Relaxed surfaces of NaGdNiWO6 (P21)

Miller indices refer to the conventional cell with roughly a = 5.3 Å, b = 5.5 Å, c = 7.7 Å, beta = 90.2°. A slab's termination, or an adsorbate's site, needn't be the most stable one. Unless it was free, the lattice is the bulk crystal's, which may come from another functional.

A (001) slab with OH added as an adsorbate (4 Gd, 1 H, 4 Na, 4 Ni, 25 O and 4 W atoms, net moment 1 μB), relaxed in r2SCAN with the first 24 atoms held:
42
Lattice="5.4904 0 0 0 10.7076 0 0 0 23.1526" pbc="T T F"
O 3.061 3.537 6.483
O 3.061 8.895 6.482
Na 2.618 1.365 6.66
Na 2.619 6.723 6.662
O 1.407 5.145 8.041
O 1.406 10.498 8.043
O 4.052 0.257 8.092
W 2.964 4.103 8.146
O 4.054 5.609 8.089
W 2.963 9.457 8.147
Ni 0.2 1.331 8.525
Ni 0.2 6.684 8.523
O 1.794 2.554 8.78
O 1.794 7.908 8.78
O 4.418 2.946 8.87
O 4.418 8.3 8.868
O 2.753 4.596 10.247
O 2.752 9.949 10.248
Gd 0.469 3.965 10.301
Gd 0.469 9.318 10.3
O 0.007 0.838 10.406
Gd 3.214 1.469 10.352
O 0.007 6.193 10.404
Gd 3.214 6.823 10.352
O 1.68 2.504 11.747
O 4.523 2.877 11.796
O 1.658 7.841 11.788
O 4.536 8.261 11.862
Ni 2.936 9.461 12.132
Ni 2.919 4.082 12.164
W 0.199 1.342 12.497
O 1.231 5.141 12.468
O 4.076 5.699 12.494
W 0.191 6.668 12.474
O 1.294 10.546 12.549
O 4.135 0.316 12.638
O 2.987 3.681 13.934
H 2.591 2.8 13.993
Na 5.379 9.383 13.978
O 0.37 1.929 14.137
Na 5.232 4.119 14.16
O 0.277 7.19 14.151

A (001) slab (4 Gd, 4 Na, 4 Ni, 24 O and 4 W atoms), relaxed in r2SCAN with the first 24 atoms held:
40
Lattice="5.4904 0 0 0 10.7076 0 0 0 23.1526" pbc="T T F"
O 3.061 3.537 6.483
O 3.061 8.895 6.482
Na 2.618 1.365 6.66
Na 2.619 6.723 6.662
O 1.407 5.145 8.041
O 1.406 10.498 8.043
O 4.052 0.257 8.092
W 2.964 4.103 8.146
O 4.054 5.609 8.089
W 2.963 9.457 8.147
Ni 0.2 1.331 8.525
Ni 0.2 6.684 8.523
O 1.794 2.554 8.78
O 1.794 7.908 8.78
O 4.418 2.946 8.87
O 4.418 8.3 8.868
O 2.753 4.596 10.247
O 2.752 9.949 10.248
Gd 0.469 3.965 10.301
Gd 0.469 9.318 10.3
O 0.007 0.838 10.406
Gd 3.214 1.469 10.352
O 0.007 6.193 10.404
Gd 3.214 6.823 10.352
O 1.672 2.486 11.783
O 1.672 7.841 11.784
O 4.54 2.88 11.872
O 4.538 8.233 11.872
Ni 2.945 4.102 12.128
Ni 2.944 9.458 12.13
W 0.217 1.331 12.508
W 0.217 6.683 12.505
O 4.151 0.29 12.612
O 1.306 5.176 12.56
O 4.151 5.643 12.61
O 1.306 10.531 12.563
Na 5.361 4.07 13.993
Na 5.361 9.419 13.993
O 0.315 1.896 14.171
O 0.315 7.246 14.17

A (001) slab (4 Gd, 4 Na, 4 Ni, 24 O and 4 W atoms), relaxed in HSE06+D4 with the first 24 atoms held:
40
Lattice="5.4904 0 0 0 10.7076 0 0 0 23.1526" pbc="T T F"
O 3.061 3.537 6.483
O 3.061 8.895 6.482
Na 2.618 1.365 6.66
Na 2.619 6.723 6.662
O 1.407 5.145 8.041
O 1.406 10.498 8.043
O 4.052 0.257 8.092
W 2.964 4.103 8.146
O 4.054 5.609 8.089
W 2.963 9.457 8.147
Ni 0.2 1.331 8.525
Ni 0.2 6.684 8.523
O 1.794 2.554 8.78
O 1.794 7.908 8.78
O 4.418 2.946 8.87
O 4.418 8.3 8.868
O 2.753 4.596 10.247
O 2.752 9.949 10.248
Gd 0.469 3.965 10.301
Gd 0.469 9.318 10.3
O 0.007 0.838 10.406
Gd 3.214 1.469 10.352
O 0.007 6.193 10.404
Gd 3.214 6.823 10.352
O 1.666 2.484 11.762
O 1.666 7.838 11.764
O 4.542 2.866 11.852
O 4.542 8.22 11.853
Ni 2.952 4.095 12.121
Ni 2.952 9.449 12.122
W 0.22 1.327 12.482
O 1.307 5.186 12.548
W 0.219 6.68 12.481
O 4.169 0.288 12.609
O 4.167 5.642 12.606
O 1.309 10.542 12.55
Na 5.399 4.071 13.988
Na 5.4 9.421 13.987
O 0.325 1.906 14.131
O 0.324 7.256 14.132

A (001) slab with OH added as an adsorbate (4 Gd, 1 H, 4 Na, 4 Ni, 25 O and 4 W atoms, net moment 1 μB), relaxed in HSE06+D4 with the first 24 atoms held:
42
Lattice="5.4904 0 0 0 10.7076 0 0 0 23.1526" pbc="T T F"
O 3.061 3.537 6.483
O 3.061 8.895 6.482
Na 2.618 1.365 6.66
Na 2.619 6.723 6.662
O 1.407 5.145 8.041
O 1.406 10.498 8.043
O 4.052 0.257 8.092
W 2.964 4.103 8.146
O 4.054 5.609 8.089
W 2.963 9.457 8.147
Ni 0.2 1.331 8.525
Ni 0.2 6.684 8.523
O 1.794 2.554 8.78
O 1.794 7.908 8.78
O 4.418 2.946 8.87
O 4.418 8.3 8.868
O 2.753 4.596 10.247
O 2.752 9.949 10.248
Gd 0.469 3.965 10.301
Gd 0.469 9.318 10.3
O 0.007 0.838 10.406
Gd 3.214 1.469 10.352
O 0.007 6.193 10.404
Gd 3.214 6.823 10.352
O 1.677 2.509 11.724
O 4.522 2.869 11.773
O 1.65 7.837 11.77
O 4.54 8.249 11.842
Ni 2.922 4.082 12.144
Ni 2.944 9.456 12.126
O 1.236 5.149 12.447
W 0.19 6.66 12.446
W 0.2 1.343 12.47
O 4.085 5.694 12.471
O 1.297 10.562 12.536
O 4.154 0.318 12.633
O 2.996 3.684 13.896
H 2.581 2.816 13.962
Na 5.422 9.38 13.966
O 0.378 1.947 14.094
O 0.274 7.185 14.115
Na 5.231 4.124 14.159
